Relaxed structures from a DFT study of the reaction Si-H* + Si2Cl6 → Si-Cl* + SiH(SiCl3)Cl2 (ligand's swap with surface hydrogen; SiCl3 = trichlorosilyl) on Si(100)-(2×1), with one H on each dimer atom

They can include metastable forms, forms that only their symmetry keeps from distorting, and reference structures, such as a clean host or a free molecule. Many lattices were held, and may come from another functional. Learned potentials proposed many of the starting structures, and made any amorphous part.

A slab (6 Cl, 24 H and 58 Si atoms), relaxed in r2SCAN+rVV10 with the first 32 atoms held:
88
Lattice="10.8715 0 0 0 10.8715 0 0 0 30" pbc="T T F"
H 0.806 0.806 6.005
H 6.239 0.804 6
H 1.912 1.912 6.005
H 7.35 1.914 6
H 3.524 3.524 6.005
H 8.957 3.522 6
H 4.63 4.63 6.005
H 10.068 4.632 6
H 0.804 6.239 6
H 6.242 6.242 6.005
H 7.348 7.348 6.005
H 1.914 7.35 6
H 3.522 8.957 6
H 8.959 8.959 6.005
H 4.632 10.068 6
H 10.066 10.066 6.005
Si 0 0 6.928
Si 5.436 0 6.928
Si 2.718 2.718 6.928
Si 8.154 2.718 6.928
Si 0 5.436 6.928
Si 5.436 5.436 6.928
Si 2.718 8.154 6.928
Si 8.154 8.154 6.928
Si 4.077 1.359 8.287
Si 9.513 1.359 8.287
Si 1.359 4.077 8.287
Si 6.795 4.077 8.287
Si 4.077 6.795 8.287
Si 9.513 6.795 8.287
Si 1.359 9.513 8.287
Si 6.795 9.513 8.287
Si 8.13 0.024 9.643
Si 5.46 2.694 9.643
Si 10.847 2.741 9.64
Si 8.177 5.412 9.642
Si 2.696 5.458 9.642
Si 0.022 8.131 9.643
Si 5.414 8.177 9.64
Si 2.742 10.849 9.641
Si 1.358 1.36 10.912
Si 4.078 4.076 10.916
Si 6.796 6.796 10.913
Si 9.511 9.514 10.917
Si 6.798 1.36 11.085
Si 9.509 4.072 11.081
Si 1.36 6.794 11.08
Si 4.081 9.515 11.079
Si 0 0.003 12.229
Si 2.718 2.716 12.227
Si 5.44 5.437 12.227
Si 8.152 8.155 12.231
Si 5.44 0.001 12.484
Si 8.154 2.716 12.493
Si 10.868 5.431 12.474
Si 2.723 8.156 12.474
Si 9.593 1.279 13.734
Si 4.001 1.435 13.72
Si 1.431 3.999 13.713
Si 6.717 4.157 13.727
Si 4.155 6.723 13.712
Si 9.436 6.864 13.713
Si 6.873 9.436 13.73
Si 1.289 9.589 13.71
Si 2.214 0.502 14.936
Si 0.517 2.208 14.942
Si 4.909 3.243 14.923
Si 3.213 4.941 14.923
Si 7.645 5.949 14.94
Si 5.94 7.646 14.94
Si 10.382 8.644 14.924
Si 8.684 10.34 14.934
H 2.583 0.117 16.33
H 0.162 2.589 16.34
H 5.246 2.893 16.326
H 2.842 5.314 16.32
H 8.027 5.59 16.337
H 5.558 8.012 16.337
H 10.758 8.271 16.32
H 8.347 10.668 16.346
Cl 8.042 2.63 17.338
Cl 5.659 0.285 17.669
Si 7.001 1.466 18.646
Cl 4.62 4.089 19.087
Cl 8.302 0.292 19.676
Si 5.864 2.859 20.124
Cl 7.215 3.975 21.154
Cl 4.78 1.724 21.416

A slab (6 Cl, 24 H and 58 Si atoms), relaxed in r2SCAN+rVV10 with the first 32 atoms held:
88
Lattice="10.8715 0 0 0 10.8715 0 0 0 30" pbc="T T F"
H 0.806 0.806 6.005
H 6.239 0.804 6
H 1.912 1.912 6.005
H 7.35 1.914 6
H 3.524 3.524 6.005
H 8.957 3.522 6
H 4.63 4.63 6.005
H 10.068 4.632 6
H 0.804 6.239 6
H 6.242 6.242 6.005
H 7.348 7.348 6.005
H 1.914 7.35 6
H 3.522 8.957 6
H 8.959 8.959 6.005
H 4.632 10.068 6
H 10.066 10.066 6.005
Si 0 0 6.928
Si 5.436 0 6.928
Si 2.718 2.718 6.928
Si 8.154 2.718 6.928
Si 0 5.436 6.928
Si 5.436 5.436 6.928
Si 2.718 8.154 6.928
Si 8.154 8.154 6.928
Si 4.077 1.359 8.287
Si 9.513 1.359 8.287
Si 1.359 4.077 8.287
Si 6.795 4.077 8.287
Si 4.077 6.795 8.287
Si 9.513 6.795 8.287
Si 1.359 9.513 8.287
Si 6.795 9.513 8.287
Si 8.129 0.024 9.641
Si 5.458 2.695 9.641
Si 10.848 2.741 9.643
Si 8.177 5.415 9.642
Si 2.695 5.458 9.642
Si 0.025 8.128 9.64
Si 5.412 8.178 9.643
Si 2.74 10.85 9.642
Si 1.361 1.361 10.917
Si 4.075 4.074 10.915
Si 6.795 6.796 10.916
Si 9.514 9.512 10.909
Si 6.793 1.36 11.08
Si 9.512 4.079 11.081
Si 1.36 6.794 11.083
Si 4.074 9.513 11.081
Si 2.719 2.717 12.238
Si 5.435 5.432 12.226
Si 8.162 8.154 12.227
Si 0.002 10.865 12.224
Si 5.429 0.005 12.479
Si 8.149 2.723 12.478
Si 0.003 5.433 12.483
Si 2.719 8.152 12.484
Si 9.594 1.292 13.705
Si 4 1.437 13.734
Si 1.437 4 13.728
Si 6.713 4.153 13.722
Si 4.154 6.712 13.717
Si 9.438 6.867 13.722
Si 6.862 9.435 13.707
Si 1.283 9.588 13.723
Si 2.204 0.507 14.943
Si 0.503 2.21 14.943
Si 3.229 4.929 14.949
Si 7.648 5.938 14.938
Si 5.944 7.645 14.926
Si 10.369 8.655 14.939
Si 8.667 10.362 14.897
Si 4.932 3.225 14.954
H 2.561 0.129 16.34
H 0.114 2.583 16.333
H 5.315 2.849 16.346
H 2.85 5.315 16.339
H 8.04 5.544 16.322
H 5.54 8.057 16.298
H 10.715 8.31 16.349
Cl 8.145 0.059 16.836
H 7.852 7.843 17.584
Cl 4.704 10.236 18.247
Cl 5.812 6.059 18.58
Si 7.133 7.601 18.85
Si 5.926 9.432 19.668
Cl 8.502 7.091 20.275
Cl 7.2 10.868 20.342
Cl 4.779 8.781 21.218

A slab (6 Cl, 24 H and 58 Si atoms), relaxed in r2SCAN+rVV10 with the first 32 atoms held:
88
Lattice="10.8715 0 0 0 10.8715 0 0 0 30" pbc="T T F"
H 0.806 0.806 6.005
H 6.239 0.804 6
H 1.912 1.912 6.005
H 7.35 1.914 6
H 3.524 3.524 6.005
H 8.957 3.522 6
H 4.63 4.63 6.005
H 10.068 4.632 6
H 0.804 6.239 6
H 6.242 6.242 6.005
H 7.348 7.348 6.005
H 1.914 7.35 6
H 3.522 8.957 6
H 8.959 8.959 6.005
H 4.632 10.068 6
H 10.066 10.066 6.005
Si 0 0 6.928
Si 5.436 0 6.928
Si 2.718 2.718 6.928
Si 8.154 2.718 6.928
Si 0 5.436 6.928
Si 5.436 5.436 6.928
Si 2.718 8.154 6.928
Si 8.154 8.154 6.928
Si 4.077 1.359 8.287
Si 9.513 1.359 8.287
Si 1.359 4.077 8.287
Si 6.795 4.077 8.287
Si 4.077 6.795 8.287
Si 9.513 6.795 8.287
Si 1.359 9.513 8.287
Si 6.795 9.513 8.287
Si 8.13 0.024 9.643
Si 5.46 2.694 9.643
Si 10.848 2.741 9.641
Si 8.177 5.412 9.64
Si 2.696 5.458 9.643
Si 0.022 8.131 9.643
Si 5.413 8.178 9.641
Si 2.742 10.849 9.64
Si 1.361 1.36 10.912
Si 4.078 4.074 10.916
Si 6.794 6.793 10.911
Si 9.511 9.513 10.917
Si 6.795 1.359 11.086
Si 9.508 4.073 11.08
Si 1.359 6.795 11.081
Si 4.079 9.516 11.08
Si 0.002 0.003 12.226
Si 2.719 2.715 12.23
Si 5.439 5.434 12.228
Si 8.149 8.151 12.228
Si 5.435 0.002 12.486
Si 8.151 2.718 12.49
Si 10.867 5.431 12.474
Si 2.722 8.157 12.476
Si 9.595 1.284 13.725
Si 3.999 1.436 13.73
Si 1.43 3.999 13.712
Si 6.714 4.154 13.731
Si 4.155 6.722 13.712
Si 9.434 6.864 13.712
Si 6.866 9.43 13.724
Si 1.287 9.591 13.712
Si 2.208 0.505 14.943
Si 0.512 2.213 14.944
Si 4.908 3.244 14.937
Si 3.21 4.942 14.924
Si 7.647 5.945 14.944
Si 5.939 7.642 14.944
Si 10.382 8.641 14.923
Si 8.682 10.34 14.907
H 2.579 0.122 16.338
H 0.148 2.604 16.336
H 5.247 2.905 16.345
H 2.834 5.319 16.319
H 8.029 5.575 16.339
H 5.549 8.008 16.336
H 10.768 8.255 16.309
H 8.314 10.703 16.303
Cl 5.642 0.151 17.529
Cl 8.018 2.515 17.494
Cl 8.273 8.403 18.328
Cl 10.637 10.767 18.288
Si 7.195 0.981 18.554
Si 8.828 10.225 19.052
Cl 6.469 1.738 20.297
Cl 9.012 10.077 21.072

A slab (6 Cl, 24 H and 58 Si atoms), relaxed in r2SCAN+rVV10 with the first 32 atoms held:
88
Lattice="10.8715 0 0 0 10.8715 0 0 0 30" pbc="T T F"
H 0.806 0.806 6.005
H 6.239 0.804 6
H 1.912 1.912 6.005
H 7.35 1.914 6
H 3.524 3.524 6.005
H 8.957 3.522 6
H 4.63 4.63 6.005
H 10.068 4.632 6
H 0.804 6.239 6
H 6.242 6.242 6.005
H 7.348 7.348 6.005
H 1.914 7.35 6
H 3.522 8.957 6
H 8.959 8.959 6.005
H 4.632 10.068 6
H 10.066 10.066 6.005
Si 0 0 6.928
Si 5.436 0 6.928
Si 2.718 2.718 6.928
Si 8.154 2.718 6.928
Si 0 5.436 6.928
Si 5.436 5.436 6.928
Si 2.718 8.154 6.928
Si 8.154 8.154 6.928
Si 4.077 1.359 8.287
Si 9.513 1.359 8.287
Si 1.359 4.077 8.287
Si 6.795 4.077 8.287
Si 4.077 6.795 8.287
Si 9.513 6.795 8.287
Si 1.359 9.513 8.287
Si 6.795 9.513 8.287
Si 8.131 0.023 9.642
Si 5.459 2.695 9.642
Si 10.847 2.742 9.642
Si 8.178 5.412 9.642
Si 2.695 5.459 9.642
Si 0.023 8.13 9.642
Si 5.414 8.176 9.642
Si 2.74 10.85 9.642
Si 1.357 1.361 10.915
Si 4.077 4.076 10.915
Si 6.799 6.794 10.914
Si 9.512 9.511 10.914
Si 6.798 1.361 11.082
Si 9.513 4.077 11.084
Si 1.358 6.794 11.082
Si 4.077 9.512 11.079
Si 10.869 0.001 12.227
Si 2.716 2.72 12.229
Si 5.44 5.434 12.226
Si 8.157 8.152 12.231
Si 5.438 0 12.476
Si 8.156 2.719 12.487
Si 0 5.436 12.485
Si 2.718 8.154 12.479
Si 9.589 1.281 13.725
Si 4 1.434 13.713
Si 1.436 4.002 13.726
Si 6.72 4.155 13.726
Si 4.157 6.719 13.712
Si 9.439 6.871 13.728
Si 6.872 9.437 13.716
Si 1.282 9.59 13.715
Si 2.215 0.503 14.933
Si 0.515 2.203 14.933
Si 4.924 3.223 14.93
Si 3.234 4.931 14.93
Si 7.641 5.952 14.939
Si 5.939 7.651 14.933
Si 10.367 8.666 14.937
Si 8.661 10.36 14.937
H 2.59 0.127 16.329
H 0.149 2.569 16.329
H 5.271 2.844 16.33
H 2.89 5.312 16.33
H 8.003 5.59 16.338
H 5.56 8.027 16.328
H 10.745 8.313 16.336
H 8.284 10.712 16.337
Cl 8.001 2.696 17.503
Cl 0.164 5.435 17.479
Cl 10.636 1.58 19.198
Si 9.128 2.943 19.177
Si 9.998 5.104 19.196
Cl 8.476 6.444 19.338
Cl 7.962 2.685 20.821
Cl 0.371 5.309 20.789

A slab (6 Cl, 24 H and 58 Si atoms), relaxed in r2SCAN+rVV10 with the first 32 atoms held:
88
Lattice="10.8715 0 0 0 10.8715 0 0 0 30" pbc="T T F"
H 0.806 0.806 6.005
H 6.239 0.804 6
H 1.912 1.912 6.005
H 7.35 1.914 6
H 3.524 3.524 6.005
H 8.957 3.522 6
H 4.63 4.63 6.005
H 10.068 4.632 6
H 0.804 6.239 6
H 6.242 6.242 6.005
H 7.348 7.348 6.005
H 1.914 7.35 6
H 3.522 8.957 6
H 8.959 8.959 6.005
H 4.632 10.068 6
H 10.066 10.066 6.005
Si 0 0 6.928
Si 5.436 0 6.928
Si 2.718 2.718 6.928
Si 8.154 2.718 6.928
Si 0 5.436 6.928
Si 5.436 5.436 6.928
Si 2.718 8.154 6.928
Si 8.154 8.154 6.928
Si 4.077 1.359 8.287
Si 9.513 1.359 8.287
Si 1.359 4.077 8.287
Si 6.795 4.077 8.287
Si 4.077 6.795 8.287
Si 9.513 6.795 8.287
Si 1.359 9.513 8.287
Si 6.795 9.513 8.287
Si 8.131 0.023 9.641
Si 5.459 2.695 9.641
Si 10.85 2.74 9.642
Si 8.176 5.414 9.642
Si 2.695 5.46 9.642
Si 0.024 8.131 9.642
Si 5.412 8.178 9.642
Si 2.742 10.847 9.642
Si 1.36 1.356 10.915
Si 4.076 4.077 10.914
Si 6.794 6.798 10.915
Si 9.512 9.512 10.914
Si 6.795 1.358 11.081
Si 9.513 4.077 11.079
Si 1.362 6.797 11.082
Si 4.076 9.511 11.084
Si 2.72 2.715 12.227
Si 5.434 5.438 12.227
Si 8.153 8.156 12.23
Si 0.002 10.868 12.229
Si 8.155 2.717 12.478
Si 0.001 5.437 12.477
Si 2.718 8.154 12.489
Si 5.436 10.87 12.482
Si 9.591 1.282 13.715
Si 4.003 1.434 13.721
Si 1.434 3.999 13.712
Si 6.72 4.155 13.712
Si 4.155 6.718 13.727
Si 9.438 6.872 13.716
Si 6.872 9.439 13.725
Si 1.281 9.589 13.728
Si 2.206 0.516 14.934
Si 0.504 2.215 14.933
Si 4.932 3.229 14.928
Si 3.224 4.919 14.931
Si 7.653 5.938 14.932
Si 5.955 7.64 14.934
Si 10.358 8.661 14.938
Si 8.665 10.368 14.937
H 2.577 0.159 16.33
H 0.13 2.59 16.329
H 5.312 2.883 16.328
H 2.845 5.26 16.332
H 8.028 5.56 16.328
H 5.595 8.004 16.332
H 10.704 8.283 16.338
H 8.31 10.746 16.335
Cl 2.722 8.037 17.338
Cl 5.47 0.196 17.542
Si 2.996 9.019 19.097
Cl 6.516 8.396 19.225
Si 5.15 9.902 19.178
Cl 1.636 10.521 19.262
Cl 2.752 7.712 20.634
Cl 5.33 0.161 20.858

A slab (6 Cl, 24 H and 58 Si atoms), relaxed in r2SCAN+rVV10 with the first 32 atoms held:
88
Lattice="10.8715 0 0 0 10.8715 0 0 0 30" pbc="T T F"
H 0.806 0.806 6.006
H 6.239 0.804 6
H 1.912 1.912 6.006
H 7.35 1.914 6
H 3.524 3.524 6.006
H 8.957 3.522 6
H 4.63 4.63 6.006
H 10.068 4.632 6
H 0.804 6.239 6
H 6.242 6.242 6.006
H 7.348 7.348 6.006
H 1.914 7.35 6
H 3.522 8.957 6
H 8.959 8.959 6.006
H 4.632 10.068 6
H 10.066 10.066 6.006
Si 0 0 6.928
Si 5.436 0 6.928
Si 2.718 2.718 6.928
Si 8.154 2.718 6.928
Si 0 5.436 6.928
Si 5.436 5.436 6.928
Si 2.718 8.154 6.928
Si 8.154 8.154 6.928
Si 4.077 1.359 8.287
Si 9.513 1.359 8.287
Si 1.359 4.077 8.287
Si 6.795 4.077 8.287
Si 4.077 6.795 8.287
Si 9.513 6.795 8.287
Si 1.359 9.513 8.287
Si 6.795 9.513 8.287
Si 8.13 0.024 9.644
Si 5.46 2.694 9.643
Si 10.848 2.741 9.641
Si 8.177 5.412 9.641
Si 2.696 5.458 9.643
Si 0.023 8.132 9.643
Si 5.413 8.178 9.642
Si 2.742 10.849 9.641
Si 1.362 1.361 10.913
Si 4.079 4.075 10.917
Si 6.795 6.794 10.913
Si 9.511 9.514 10.918
Si 6.795 1.36 11.086
Si 9.508 4.072 11.08
Si 1.36 6.795 11.081
Si 4.08 9.516 11.081
Si 0.004 0.003 12.226
Si 2.72 2.715 12.231
Si 5.44 5.434 12.229
Si 8.151 8.152 12.229
Si 5.436 0.002 12.488
Si 8.152 2.717 12.49
Si 10.868 5.431 12.473
Si 2.723 8.157 12.476
Si 9.595 1.284 13.725
Si 4 1.437 13.732
Si 1.43 3.999 13.712
Si 6.715 4.154 13.732
Si 4.156 6.722 13.712
Si 9.436 6.863 13.713
Si 6.867 9.431 13.726
Si 1.289 9.591 13.712
Si 2.208 0.505 14.944
Si 0.512 2.213 14.944
Si 4.908 3.246 14.938
Si 3.21 4.943 14.924
Si 7.649 5.944 14.944
Si 5.94 7.641 14.945
Si 10.385 8.641 14.924
Si 8.686 10.339 14.909
H 2.578 0.122 16.339
H 0.147 2.603 16.337
H 5.246 2.91 16.346
H 2.834 5.321 16.318
H 8.032 5.576 16.339
H 5.551 8.005 16.339
H 10.768 8.259 16.312
H 8.324 10.701 16.308
Cl 5.638 0.159 17.509
Cl 8.014 2.526 17.475
Cl 10.626 10.794 18.338
Cl 8.269 8.426 18.367
Si 7.178 1.004 18.542
Si 8.807 10.256 19.079
Cl 6.427 1.783 20.264
Cl 8.96 10.132 21.103

A free molecule (5 Cl, 1 H and 2 Si atoms), relaxed in r2SCAN+rVV10:
8
pbc="F F F"
H 1.811 -0.573 -1.223
Si 0.934 -0.744 -0.049
Cl -1.951 0.464 -1.753
Si -0.847 0.76 -0.067
Cl -2.032 0.494 1.564
Cl -0.121 2.663 -0.062
Cl 0.185 -2.641 -0.055
Cl 2.022 -0.422 1.646
